Relaxed structures: Pnma PtSi(101) on P-4m2 HgCdTe2(100) [zincblende (110)]

3 cells of PtSi(101) on 3 of HgCdTe2(100), with [10-1] along [011]; the film is strained by +4.6% and −1.9% in the plane and −1.5% along its normal. The learned potential PET-MAD placed the film on the substrate, for up to three pairs of terminations. DFT then relaxed up to 6 Å on each side of the interface, with the rest of the substrate held and the rest of the film rigid, and the same atoms of each slab alone.

The interface (15 Cd, 15 Hg, 36 Pt, 36 Si and 30 Te atoms), relaxed in r2SCAN+rVV10:
132
Lattice="4.6089 6.5552 0 -9.2178 6.5552 0 0 0 48" pbc="T T F"
Te 0.003 1.511 7.174
Te -4.606 8.066 7.174
Te 0.003 8.066 7.174
Cd -2.301 2.846 7.994
Cd -6.91 9.401 7.994
Cd -2.301 9.401 7.994
Hg 0.003 0.12 9.597
Hg -4.606 6.675 9.597
Hg 0.003 6.675 9.597
Te -6.912 4.975 9.765
Te -2.304 4.975 9.765
Te 2.305 4.975 9.765
Te 0 1.646 12.019
Cd -2.304 3.278 12.019
Cd 2.304 3.278 12.019
Te -4.609 8.201 12.019
Te 0 8.201 12.019
Cd -2.304 9.833 12.019
Hg 0 0 14.324
Te -2.304 4.909 14.324
Te 2.304 4.909 14.324
Hg -4.609 6.555 14.324
Hg 0 6.555 14.324
Te -2.304 11.464 14.324
Te 0 1.646 16.628
Cd -2.304 3.278 16.628
Cd 2.304 3.278 16.628
Te -4.609 8.201 16.628
Te 0 8.201 16.628
Cd -2.304 9.833 16.628
Hg 0 0 18.933
Te -2.304 4.909 18.933
Te 2.304 4.909 18.933
Hg -4.609 6.555 18.933
Hg 0 6.555 18.933
Te -2.304 11.464 18.933
Te 0 1.646 21.237
Cd -2.304 3.278 21.237
Cd 2.304 3.278 21.237
Te -4.609 8.201 21.237
Te 0 8.201 21.237
Cd -2.304 9.833 21.237
Hg 0 0 23.542
Te -2.304 4.909 23.542
Te 2.304 4.909 23.542
Hg -4.609 6.555 23.542
Hg 0 6.555 23.542
Te -2.304 11.464 23.542
Te 0.068 1.96 25.511
Cd -2.474 3.144 25.726
Te -0.125 8.136 25.839
Te -4.779 8.331 25.796
Cd -2.383 9.845 25.901
Cd 2.255 3.673 26.19
Te -2.149 4.83 27.906
Hg -4.284 6.777 27.993
Hg 0.119 1.211 28.147
Te 3.054 5.28 28.433
Hg -0.14 7.188 28.492
Te -2.237 10.56 28.792
Pt 1.54 6.298 30.446
Pt -5.458 6.493 30.417
Si -5.965 8.805 30.394
Pt -4.535 10.744 30.415
Pt 0.906 1.976 30.516
Pt -2.293 4.196 30.511
Si -2.963 6.561 30.533
Pt -1.482 8.538 30.498
Si 0.163 4.267 30.56
Si -1.652 1.753 30.894
Si -4.657 3.847 31.176
Si -7.874 6.143 31.187
Si 3.296 5.524 31.908
Si 0.256 7.683 31.92
Si -2.88 9.861 31.954
Si -4.77 7.215 32.631
Si 1.424 2.83 32.674
Si -1.67 5.032 32.66
Pt -6.073 5.184 32.786
Pt -5.36 9.591 32.84
Pt -0.027 0.873 32.868
Pt -2.963 2.964 32.866
Pt 0.76 5.202 32.863
Pt -2.345 7.411 32.857
Pt 0.192 7.692 34.346
Pt -0.529 3.284 34.419
Pt -3.609 5.45 34.388
Pt 3.285 5.493 34.357
Pt -6.692 7.638 34.379
Pt -2.868 9.9 34.371
Si 2.661 7.868 34.52
Si -0.407 10.066 34.5
Si -3.489 12.264 34.507
Si 0.808 5.239 35.241
Si -2.264 7.424 35.241
Si -5.337 9.609 35.241
Si 1.149 2.412 35.937
Si -1.924 4.597 35.937
Si -4.996 6.782 35.937
Si 3.885 6.305 36.698
Si 0.812 8.49 36.698
Si -2.261 10.675 36.698
Pt -1.347 2.126 36.835
Pt -4.42 4.311 36.835
Pt 2.482 4.346 36.769
Pt -7.492 6.496 36.835
Pt -0.591 6.532 36.769
Pt -3.663 8.717 36.769
Pt 1.169 2.42 38.31
Pt -1.903 4.606 38.31
Pt 1.877 6.733 38.316
Pt -4.976 6.79 38.31
Pt -1.196 8.918 38.316
Pt -4.269 11.103 38.316
Si 0.491 4.734 38.555
Si -2.581 6.919 38.555
Si -5.654 9.104 38.555
Si -1.418 2.03 39.29
Si -4.491 4.215 39.29
Si -7.564 6.401 39.29
Si 3.509 5.75 40.099
Si 0.437 7.935 40.099
Si -2.636 10.12 40.099
Pt 0.259 1.135 40.646
Pt -2.813 3.32 40.646
Pt -5.886 5.505 40.646
Pt 1.015 5.441 40.699
Pt -2.057 7.626 40.699
Pt -5.13 9.811 40.699
Si 1.676 3.123 40.803
Si -1.396 5.308 40.803
Si -4.469 7.493 40.803

The strained slab of Pnma PtSi(101) alone (36 Pt and 36 Si atoms), relaxed in r2SCAN+rVV10:
72
Lattice="4.6089 6.5552 0 -9.2178 6.5552 0 0 0 24" pbc="T T F"
Si -0.043 4.663 6.718
Si -3.116 6.848 6.718
Si -6.189 9.033 6.719
Pt 0.619 2.444 6.811
Pt -2.453 4.629 6.811
Pt -5.526 6.814 6.811
Pt 1.539 6.465 7.006
Pt -1.534 8.649 7.006
Pt -4.606 10.835 7.006
Si -1.605 1.76 7.557
Si -4.678 3.945 7.556
Si -7.75 6.13 7.557
Si 3.264 5.626 8.319
Si 0.192 7.811 8.319
Si -2.881 9.996 8.319
Si 1.384 2.838 8.988
Si -1.689 5.023 8.988
Si -4.761 7.208 8.988
Pt 0.141 0.816 9.256
Pt -2.932 3.001 9.256
Pt 0.695 5.126 9.29
Pt -6.004 5.186 9.256
Pt -2.377 7.311 9.29
Pt -5.45 9.496 9.29
Pt -0.545 3.207 10.848
Pt -3.617 5.392 10.848
Pt 3.213 5.49 10.761
Pt -6.69 7.577 10.848
Pt 0.14 7.675 10.761
Pt -2.932 9.86 10.761
Si 2.605 7.848 10.924
Si -0.468 10.033 10.924
Si -3.54 12.218 10.924
Si 0.788 5.19 11.652
Si -2.284 7.375 11.652
Si -5.357 9.561 11.652
Si 1.129 2.363 12.348
Si -1.944 4.548 12.348
Si -5.016 6.734 12.348
Si 3.865 6.257 13.109
Si 0.792 8.442 13.109
Si -2.28 10.627 13.109
Pt -1.367 2.078 13.247
Pt -4.439 4.263 13.247
Pt 2.462 4.298 13.18
Pt -7.512 6.448 13.247
Pt -0.61 6.483 13.18
Pt -3.683 8.668 13.18
Pt 1.15 2.372 14.721
Pt -1.923 4.557 14.721
Pt -4.996 6.742 14.721
Pt 1.857 6.685 14.727
Pt -1.216 8.87 14.727
Pt -4.288 11.055 14.727
Si 0.472 4.686 14.967
Si -2.601 6.871 14.967
Si -5.674 9.056 14.967
Si -1.438 1.982 15.701
Si -4.511 4.167 15.701
Si -7.584 6.352 15.701
Si 3.489 5.702 16.511
Si 0.417 7.887 16.511
Si -2.656 10.072 16.511
Pt 0.239 1.087 17.058
Pt -2.833 3.272 17.058
Pt 0.995 5.393 17.11
Pt -5.906 5.457 17.058
Pt -2.077 7.577 17.11
Pt -5.15 9.763 17.11
Si 1.656 3.075 17.214
Si -1.416 5.26 17.214
Si -4.489 7.445 17.214

The interface (15 Cd, 15 Hg, 36 Pt, 36 Si and 30 Te atoms), relaxed in r2SCAN+rVV10:
132
Lattice="4.6089 6.5552 0 -9.2178 6.5552 0 0 0 48" pbc="T T F"
Te -2.307 4.779 7.252
Te 2.302 4.779 7.252
Te -2.307 11.334 7.252
Hg -4.61 6.106 8.05
Hg -0.001 6.106 8.05
Hg -4.61 12.661 8.05
Cd -2.302 3.359 9.692
Cd 2.307 3.359 9.692
Cd -2.302 9.914 9.692
Te 0.002 1.704 9.794
Te -4.607 8.259 9.794
Te 0.002 8.259 9.794
Hg 0 0 12.074
Te -2.304 4.909 12.074
Te 2.304 4.909 12.074
Hg -4.609 6.555 12.074
Hg 0 6.555 12.074
Te -2.304 11.464 12.074
Te 0 1.646 14.378
Cd -2.304 3.278 14.378
Cd 2.304 3.278 14.378
Te -4.609 8.201 14.378
Te 0 8.201 14.378
Cd -2.304 9.833 14.378
Hg 0 0 16.683
Te -2.304 4.909 16.683
Te 2.304 4.909 16.683
Hg -4.609 6.555 16.683
Hg 0 6.555 16.683
Te -2.304 11.464 16.683
Te 0 1.646 18.987
Cd -2.304 3.278 18.987
Cd 2.304 3.278 18.987
Te -4.609 8.201 18.987
Te 0 8.201 18.987
Cd -2.304 9.833 18.987
Hg 0 0 21.292
Te -2.304 4.909 21.292
Te 2.304 4.909 21.292
Hg -4.609 6.555 21.292
Hg 0 6.555 21.292
Te -2.304 11.464 21.292
Te 0 1.646 23.596
Cd -2.304 3.278 23.596
Cd 2.304 3.278 23.596
Te -4.609 8.201 23.596
Te 0 8.201 23.596
Cd -2.304 9.833 23.596
Te -2.338 5.015 25.765
Hg 0.094 6.413 25.779
Hg -4.733 6.487 25.819
Te 2.495 5.022 25.92
Hg -8.982 6.641 26.045
Te -2.305 11.279 25.993
Te 0.271 2.313 27.762
Cd -2.469 3.363 27.972
Te -4.929 8.089 28.019
Te 0.227 7.829 28.409
Cd -2.9 10.043 28.463
Cd 2.653 4.209 28.649
Si -7.71 6.4 30.307
Pt -5.344 6.673 30.302
Pt 0.912 2.205 30.383
Si -4.664 4.385 30.365
Pt 1.67 6.664 30.396
Pt -1.312 8.874 30.417
Si -1.532 2.125 30.467
Pt -2.268 4.46 30.481
Pt -4.523 11.059 30.466
Si 0.289 4.701 30.98
Si -2.695 6.893 31.014
Si -5.832 9.1 31.109
Si -3.092 9.699 31.828
Si 2.985 5.324 31.87
Si -0.033 7.469 31.887
Si -5.819 5.829 32.5
Si 0.34 1.373 32.562
Si -2.756 3.615 32.643
Pt -4.389 7.756 32.745
Pt 1.647 3.411 32.771
Pt -1.325 5.573 32.833
Pt 2.506 7.801 32.803
Pt -0.567 10.04 32.801
Pt -3.596 12.168 32.825
Pt 3.048 5.311 34.293
Pt -0.021 7.533 34.31
Pt -3.091 9.694 34.298
Pt -0.789 3.151 34.358
Si 0.602 5.127 34.444
Pt -3.832 5.341 34.357
Si -2.469 7.319 34.425
Pt -6.909 7.545 34.353
Si -5.531 9.494 34.423
Si 2.482 7.754 35.181
Si -0.591 9.939 35.181
Si -3.663 12.124 35.181
Si 0.605 1.841 35.877
Si -2.467 4.026 35.877
Si -5.54 6.211 35.877
Si 2.478 4.503 36.638
Si -0.594 6.688 36.638
Si -3.667 8.873 36.638
Pt 3.881 6.461 36.709
Pt 0.808 8.646 36.709
Pt -2.264 10.831 36.709
Pt 0.028 4.312 36.776
Pt -3.044 6.497 36.776
Pt -6.117 8.682 36.776
Pt 0.584 1.832 38.25
Pt -2.488 4.017 38.25
Pt -5.561 6.202 38.25
Pt 1.413 6.26 38.256
Pt -1.659 8.445 38.256
Pt -4.732 10.63 38.256
Si -1.81 1.704 38.496
Si -4.883 3.889 38.496
Si -7.955 6.074 38.496
Si 0.1 4.407 39.23
Si -2.973 6.592 39.23
Si -6.045 8.777 39.23
Si 2.853 5.058 40.04
Si -0.219 7.243 40.04
Si -3.292 9.428 40.04
Pt 1.494 3.117 40.587
Pt -1.578 5.302 40.587
Pt -4.651 7.487 40.587
Pt 2.275 7.552 40.639
Pt -0.798 9.737 40.639
Pt -3.87 11.922 40.639
Si 0.077 1.129 40.743
Si -2.995 3.315 40.743
Si -6.068 5.5 40.743
